Relaxed structures from a DFT study of a Si vacancy near the interface of Si4O5N2 on Si(001)

They can include metastable forms and reference structures, such as a clean host or a free molecule. Learned potentials proposed many of the starting structures, and made any amorphous part.

A periodic cell (H12N44O108Si307, charge -2), relaxed in HSE06:
471
Lattice="11.5491 11.5491 0 -11.5491 11.5491 0 -0.5436 -0.5228 28.8671" pbc="T T T"
O -0.654 7.282 0.171
O -0.65 18.831 0.164
O -11.177 11.348 0.349
O 0.368 11.348 0.347
O 3.273 11.302 0.347
O -8.273 11.321 0.352
Si -1.274 11.417 0.54
Si 10.278 11.417 0.539
Si -2.266 3.829 0.593
O 5.128 6.03 0.614
Si -2.263 15.377 0.583
Si 2.181 3.561 0.671
Si -7.007 7.528 0.702
Si 4.558 7.54 0.681
Si -6.638 11.23 0.671
Si 4.91 11.255 0.657
Si 2.178 15.116 0.685
O 5.099 17.561 0.657
Si -6.385 14.838 0.841
Si 5.156 14.841 0.863
Si -2.094 7.442 1.018
Si -2.087 18.991 1.014
Si 2.26 7.584 1.058
Si 2.247 19.129 1.071
Si -9.723 11.348 1.161
Si 1.824 11.349 1.157
O 5.56 8.084 1.841
Si -2.004 13.332 1.838
O -6.008 8.062 1.868
Si 9.535 13.338 1.851
Si -2.031 9.568 1.994
Si 9.536 9.575 1.981
Si 1.778 5.519 2.053
Si -6.079 13.004 2.138
Si -6.096 16.787 2.054
Si 5.412 16.782 2.111
Si 1.77 17.067 2.076
Si -2.199 5.512 2.248
Si 5.418 13.025 2.196
Si -2.176 17.058 2.239
Si 1.825 1.833 2.255
Si 5.52 9.669 2.305
Si 1.826 13.376 2.259
Si 1.792 9.419 2.413
Si -6.083 9.63 2.373
Si 1.795 20.971 2.42
Si -3.986 13.26 3.273
Si 7.539 13.28 3.295
Si -0.211 1.863 3.436
Si -4.19 5.598 3.448
Si -0.171 5.554 3.448
Si -3.975 9.633 3.431
Si 7.599 9.656 3.403
Si -0.207 13.405 3.426
Si -4.171 17.147 3.423
Si 3.636 5.553 3.526
Si -0.238 9.446 3.542
Si -0.17 17.098 3.474
Si -0.231 21.001 3.536
Si -7.858 13.261 3.644
Si 3.587 17.099 3.601
Si 3.633 13.327 3.725
Si -7.932 9.486 3.847
Si 3.676 9.564 3.754
Si 7.482 7.611 4.704
Si -4.067 15.188 4.736
Si -0.225 7.489 4.836
Si -4.113 7.591 4.75
Si -0.195 11.444 4.795
Si 11.354 11.449 4.796
Si -3.978 11.479 4.838
Si 7.571 11.485 4.836
Si 7.433 15.204 4.778
Si -0.212 19.059 4.841
Si -0.201 3.704 4.884
Si 3.685 7.509 4.89
Si -7.86 15.226 4.932
Si -0.184 15.224 4.89
Si -7.919 11.435 5.064
Si 3.631 11.444 5.067
Si 3.54 15.283 5.081
Si 3.535 18.988 5.057
Si -2.165 19.056 6.126
Si -2.174 3.7 6.181
Si 1.733 3.682 6.245
Si -5.985 7.521 6.238
Si -2.18 7.524 6.155
Si 1.72 7.528 6.196
Si 5.638 7.551 6.186
Si -5.902 11.417 6.237
Si 5.648 11.43 6.236
Si 9.472 11.436 6.205
Si -2.077 11.45 6.205
Si -5.906 15.219 6.219
Si -2.152 15.265 6.152
Si -9.887 11.437 6.262
Si 1.661 11.426 6.261
Si 5.564 15.246 6.263
Si 1.532 18.931 6.442
Si 1.559 15.377 6.475
Si -2.112 9.479 7.514
Si 1.709 9.469 7.538
Si -5.8 17.174 7.55
Si -1.817 17.175 7.506
Si -2.082 21.009 7.504
Si 1.686 21.025 7.53
Si 1.723 1.781 7.618
Si -2.179 5.625 7.561
Si 1.763 5.625 7.585
Si -5.952 9.472 7.569
Si 5.627 9.479 7.554
Si -5.915 13.314 7.598
Si 1.702 13.323 7.603
Si 5.605 13.32 7.61
Si 9.446 13.338 7.579
Si -2.073 13.357 7.57
Si 5.473 17.17 7.642
Si 0.781 17.179 8.212
Si -0.2 5.631 8.923
Si 3.76 5.633 8.899
Si -7.922 9.48 8.877
Si -4.016 9.488 8.91
Si -0.19 9.482 8.901
Si 3.658 9.496 8.866
Si 7.562 9.482 8.897
Si -7.862 13.3 8.919
Si -3.991 13.313 8.932
Si 3.657 13.317 8.927
Si 7.529 13.308 8.945
Si -3.816 17.179 8.87
Si 3.39 17.18 8.937
Si -0.176 21.037 8.924
Si -0.185 1.783 8.959
Si -4.095 5.628 8.955
Si -0.166 13.327 8.978
Si 0.026 15.395 10.049
Si 0.01 18.989 10.04
Si 3.704 7.593 10.24
Si -7.82 15.231 10.247
Si -3.939 15.257 10.232
Si -3.93 19.105 10.239
Si -0.168 -0.155 10.307
Si -4.014 3.682 10.278
Si -0.152 3.7 10.289
Si -7.876 7.577 10.263
Si -4.008 7.581 10.282
Si -0.155 7.586 10.266
Si -7.882 11.375 10.276
Si -4.011 11.394 10.311
Si -0.166 11.382 10.306
Si 3.667 11.387 10.275
Si 7.538 11.382 10.31
Si 3.703 15.246 10.27
Si -1.938 15.254 11.451
Si -1.921 19.107 11.473
Si -2.09 3.646 11.607
Si 1.807 3.666 11.617
Si -2.068 7.611 11.619
Si 1.78 7.56 11.634
Si -5.951 7.669 11.602
Si 5.651 7.65 11.568
Si -5.969 11.393 11.649
Si 5.58 11.387 11.647
Si -5.88 15.246 11.586
Si 1.788 15.191 11.61
Si 5.618 15.23 11.622
Si 1.758 19.134 11.628
Si -9.775 11.381 11.679
Si -2.075 11.399 11.671
Si 1.775 11.378 11.677
Si 9.473 11.394 11.672
Si -2.046 5.617 12.83
Si -5.99 5.698 12.829
Si 5.581 5.695 12.815
Si -2.002 17.167 12.759
Si 1.785 5.592 12.944
Si 1.783 17.142 12.917
Si -2.086 1.76 13.044
Si -9.774 13.311 13.04
Si -5.941 13.324 12.984
Si 1.769 13.308 13.045
Si 5.588 13.306 13.006
Si -2.031 13.371 12.96
Si -2.035 20.993 12.988
Si -9.726 9.463 13.07
Si -5.91 9.53 13.102
Si -2.083 9.502 13.066
Si 1.827 9.46 13.063
Si 5.656 9.512 13.078
Si -4.014 5.777 14.022
Si -3.969 17.324 13.971
Si -0.186 5.446 14.231
Si -0.179 16.994 14.21
Si 3.733 5.675 14.276
Si -4 13.306 14.313
Si 3.71 17.225 14.28
Si -0.158 1.718 14.421
Si -0.129 9.421 14.384
Si -0.16 13.263 14.411
Si 7.503 13.273 14.369
Si -7.838 13.373 14.406
Si 3.695 13.36 14.419
Si -0.13 20.971 14.376
Si -7.815 9.466 14.512
Si 3.748 9.454 14.497
Si -3.972 9.634 14.505
Si 7.615 9.604 14.452
Si -4.177 15.427 15.24
Si -4.2 3.863 15.268
Si -0.101 7.365 15.518
Si -0.098 18.911 15.504
Si -3.975 19.081 15.534
Si -3.998 7.548 15.569
Si 3.637 3.815 15.719
Si 3.626 15.362 15.721
Si -0.244 3.622 15.816
Si -7.788 7.471 15.847
Si 3.771 7.47 15.842
Si -11.719 11.318 15.786
Si -0.171 11.322 15.787
Si 3.757 11.445 15.793
Si -7.794 11.461 15.792
Si -0.242 15.173 15.799
Si 7.646 11.52 16.027
Si -3.901 11.566 16.02
Si -2.466 3.864 16.733
Si -2.456 15.414 16.722
Si -2.036 18.624 16.748
Si -2.046 7.079 16.758
Si -5.893 16 16.751
Si 5.636 15.995 16.773
Si -5.747 6.796 16.925
Si 5.823 6.799 16.901
Si 1.722 6.876 16.901
Si 1.714 18.426 16.9
Si 1.728 4.373 17.041
Si -9.785 11.746 16.996
Si 1.766 11.737 16.996
H -9.812 13.245 17.004
H 1.757 13.237 17.002
Si 1.72 15.923 17.037
Si -5.955 11.533 17.286
Si 5.595 11.503 17.292
N -2.245 5.429 17.409
N -2.238 16.976 17.404
Si -1.857 11.517 17.454
Si 9.696 11.515 17.454
O -3.233 14.308 17.744
O -3.236 2.76 17.759
O 1.417 7.826 18.218
O -6.17 10.14 18.194
O 5.37 10.116 18.203
O 1.406 19.379 18.216
O -5.482 15.509 18.303
O 6.048 15.493 18.321
N -1.779 7.64 18.398
O -2.073 10.24 18.437
O 9.491 10.238 18.439
N -5.893 12.911 18.412
N 5.662 12.889 18.414
N -1.779 19.188 18.391
O -1.297 1.114 18.526
O 2 3.723 18.537
O -5.243 6.98 18.486
O 6.331 6.986 18.46
O -1.297 12.662 18.528
O 1.991 15.268 18.533
Si 6.911 14.145 18.582
Si -4.632 14.155 18.574
Si -1.847 6.018 18.941
Si -1.841 17.567 18.935
Si -9.692 11.508 19.334
Si 1.855 11.503 19.334
Si -2.155 8.948 19.4
Si -2.148 20.494 19.398
O -0.422 5.459 19.468
O -8.116 8.686 19.547
Si 4.438 9.949 19.543
Si -7.107 9.961 19.53
O -0.415 17.012 19.465
O 3.431 8.674 19.569
N -7.978 11.463 19.597
N 3.569 11.452 19.602
Si 1.825 8.374 19.672
Si 1.828 19.928 19.666
Si -7 12.886 19.775
Si 4.55 12.875 19.776
N 1.056 1.498 19.932
Si -4.402 7.077 19.868
N 1.057 13.043 19.932
Si -4.393 18.627 19.853
Si -0.668 1.32 20.024
Si 1.931 3.05 20.014
N -3.739 8.678 20.006
N 7.816 8.679 20.003
N -10.342 9.997 20.033
N 1.202 9.992 20.031
Si -0.667 12.869 20.025
Si 1.931 14.598 20.009
N -3.059 5.942 20.123
O -4.128 13.863 20.077
O 7.413 13.861 20.086
N -3.052 17.492 20.117
N -8.062 14.079 20.567
N 3.488 14.074 20.56
O 1.36 7.112 20.674
O -1.163 9.035 20.735
O 1.371 18.664 20.67
O -1.156 20.581 20.733
Si 0.446 5.715 20.817
O -6.129 9.722 20.794
O 5.424 9.717 20.801
O -3.981 11.249 20.826
O 7.568 11.249 20.824
Si 0.453 17.268 20.813
O -1.39 2.483 20.902
H -5.403 6.858 20.916
H 6.145 6.855 20.892
O -0.917 11.542 20.901
O 10.634 11.541 20.9
O -1.385 14.034 20.905
O 1.327 4.307 20.958
O 1.332 15.857 20.956
Si -4.529 9.747 21.066
Si 7.025 9.745 21.064
Si -0.081 10.191 21.161
Si -4.492 12.744 21.213
Si 7.052 12.74 21.22
Si -0.079 21.741 21.162
N -6.171 12.725 21.322
N 5.374 12.718 21.327
Si -2.535 5.658 21.728
Si -2.53 17.212 21.724
N -0.799 5.89 22.034
N -0.794 17.444 22.03
H -8.629 12.058 22.074
H 2.912 12.061 22.074
Si -7.659 13.155 22.062
Si 3.884 13.157 22.059
O -2.901 4.16 22.206
O -2.897 15.713 22.203
Si -2.29 2.672 22.26
Si -2.288 14.224 22.261
O -3.559 13.225 22.439
O 7.989 13.22 22.444
O -3.473 6.686 22.561
O -4.251 9.257 22.597
O 7.309 9.259 22.596
O -3.472 18.238 22.555
O -10.998 10.361 22.66
O 0.555 10.359 22.656
Si -4.341 7.81 23.321
Si 7.211 7.813 23.318
O -5.928 7.429 23.383
O 5.623 7.436 23.376
O -1.393 2.44 23.575
O -7.58 13.572 23.638
O 3.954 13.583 23.634
O -1.399 13.991 23.581
H 1.247 4.748 23.736
Si -0.607 6.17 23.728
H 1.25 16.299 23.732
Si -0.602 17.724 23.724
O -0.768 7.749 24.094
O -0.762 19.304 24.09
Si -10.549 10.886 24.156
Si 0.999 10.885 24.153
N 0.834 5.46 24.321
H -4.488 15.934 24.348
N 0.837 17.01 24.318
H -4.494 4.379 24.36
O -8.33 8.08 24.357
O 3.218 8.082 24.351
O -9.051 11.498 24.362
O 2.496 11.499 24.364
O -1.925 17.101 24.446
O -1.928 5.545 24.452
O 0.033 0.542 24.614
O 0.026 12.086 24.604
Si -6.85 7.506 24.712
Si 4.701 7.514 24.706
N -3.741 7.75 24.926
Si -7.97 12.587 24.916
Si 3.576 12.594 24.913
N -3.74 19.304 24.922
Si -1.077 1.658 24.95
Si -1.077 13.204 24.952
N 0.868 9.483 25.123
N 0.874 21.034 25.129
N -4.452 4.952 25.189
N -4.447 16.505 25.179
Si -3.183 6.093 25.324
Si -3.18 17.647 25.319
O -6.948 6.021 25.391
O 4.604 6.029 25.383
Si -0.653 8.755 25.366
O 4.895 11.813 25.434
Si -0.649 20.307 25.366
O -1.778 9.904 25.473
O 9.775 9.906 25.477
O -6.665 11.795 25.453
Si -9.364 8.492 25.558
Si 2.183 8.495 25.551
O -2.348 12.455 25.62
O 9.199 12.457 25.611
N 5.359 8.624 25.843
N -6.19 8.609 25.853
O -0.563 2.766 25.996
Si 1.326 5.544 25.975
Si 7.04 8.835 26.049
O -0.544 14.306 25.994
Si 1.327 17.089 25.973
Si -4.51 8.827 26.053
N -4.299 10.55 26.056
N 7.254 10.558 26.054
O -8.518 13.519 26.118
O 3.032 13.516 26.124
Si -5.823 5.14 26.195
O 1.79 7.072 26.218
Si -5.819 16.694 26.183
O 1.79 18.616 26.22
Si -2.667 11.01 26.279
Si 8.885 11.015 26.278
O 2.46 4.47 26.395
O 2.458 16.015 26.398
O -0.665 7.908 26.736
O -8.605 9.358 26.676
O 2.941 9.374 26.66
Si -5.652 11.449 26.692
Si 5.901 11.466 26.679
O -0.66 19.457 26.732
N -6.462 15.226 26.807
N 5.082 15.226 26.824
N -2.689 6.166 26.944
N -2.687 17.72 26.938
N -0.019 5.246 27.013
Si -8.158 14.843 27.021
Si 3.387 14.839 27.032
N -0.02 16.791 27.007
Si -7.116 9.078 27.212
Si 4.43 9.102 27.198
O -5.11 12.837 27.326
O 6.441 12.848 27.328
Si -0.421 3.607 27.364
O -5.26 6.022 27.445
Si -1.103 6.509 27.438
Si -0.417 15.152 27.361
O -5.255 17.58 27.43
Si -1.1 18.056 27.432
O -4.107 8.372 27.562
O 7.441 8.379 27.558
N -6.474 10.512 27.924
N 5.066 10.541 27.906
O -2.34 11.008 27.866
O 9.214 11.028 27.866
Si -3.928 6.791 27.961
Si -5.499 14.298 27.952
Si 6.047 14.301 27.969
Si -3.924 18.346 27.956
O 0.695 2.839 28.226
O 4.338 7.886 28.236
O 0.694 14.394 28.238
O -1.691 3.588 28.328
O -7.205 7.864 28.254
O -1.701 15.126 28.303
O -4.14 3.422 28.513
O -4.142 14.968 28.508
H 1.202 7.286 28.563
H 1.2 18.833 28.573
N -8.382 14.542 28.731
N 3.165 14.539 28.741
